Relaxed structures: ZrCr6Ge6

In ZrCr6Ge6, every Zr atom was replaced by Ti, Nb or Ta. Each began in the structure of ZrCr6Ge6, and the atoms and the lattice relaxed within its symmetry.

ZrCr6Ge6 (P6/mmm), relaxed in SOGGA (VASP):
{"group": "P6/mmm", "cell": {"a": 4.971, "c": 8.185}, "sites": [["Cr", "6i", 0, 0.5, 0.2486], ["Ge", "2c", "1/3", "2/3", 0], ["Ge", "2d", "1/3", "2/3", 0.5], ["Ge", "2e", 0, 0, 0.3438], ["Zr", "1a", 0, 0, 0]]}

TiCr6Ge6 (P6/mmm), relaxed in PBEsol (VASP):
{"group": "P6/mmm", "cell": {"a": 4.948, "c": 8.173}, "sites": [["Cr", "6i", 0, 0.5, 0.2477], ["Ge", "2c", "1/3", "2/3", 0], ["Ge", "2d", "1/3", "2/3", 0.5], ["Ge", "2e", 0, 0, 0.3377], ["Ti", "1a", 0, 0, 0]]}

TiCr6Ge6 (P6/mmm), relaxed in SOGGA (VASP):
{"group": "P6/mmm", "cell": {"a": 4.932, "c": 8.158}, "sites": [["Cr", "6i", 0, 0.5, 0.2476], ["Ge", "2c", "1/3", "2/3", 0], ["Ge", "2d", "1/3", "2/3", 0.5], ["Ge", "2e", 0, 0, 0.3389], ["Ti", "1a", 0, 0, 0]]}

NbCr6Ge6 (P6/mmm), relaxed in PBEsol (VASP):
{"group": "P6/mmm", "cell": {"a": 4.946, "c": 8.2}, "sites": [["Cr", "6i", 0, 0.5, 0.2481], ["Ge", "2c", "1/3", "2/3", 0], ["Ge", "2d", "1/3", "2/3", 0.5], ["Ge", "2e", 0, 0, 0.3384], ["Nb", "1a", 0, 0, 0]]}

NbCr6Ge6 (P6/mmm), relaxed in SOGGA (VASP):
{"group": "P6/mmm", "cell": {"a": 4.929, "c": 8.184}, "sites": [["Cr", "6i", 0, 0.5, 0.2479], ["Ge", "2c", "1/3", "2/3", 0], ["Ge", "2d", "1/3", "2/3", 0.5], ["Ge", "2e", 0, 0, 0.3398], ["Nb", "1a", 0, 0, 0]]}

TaCr6Ge6 (P6/mmm), relaxed in PBEsol (VASP):
{"group": "P6/mmm", "cell": {"a": 4.942, "c": 8.192}, "sites": [["Cr", "6i", 0, 0.5, 0.2476], ["Ge", "2c", "1/3", "2/3", 0], ["Ge", "2d", "1/3", "2/3", 0.5], ["Ge", "2e", 0, 0, 0.3399], ["Ta", "1a", 0, 0, 0]]}

TaCr6Ge6 (P6/mmm), relaxed in SOGGA (VASP):
{"group": "P6/mmm", "cell": {"a": 4.926, "c": 8.178}, "sites": [["Cr", "6i", 0, 0.5, 0.2475], ["Ge", "2c", "1/3", "2/3", 0], ["Ge", "2d", "1/3", "2/3", 0.5], ["Ge", "2e", 0, 0, 0.3408], ["Ta", "1a", 0, 0, 0]]}
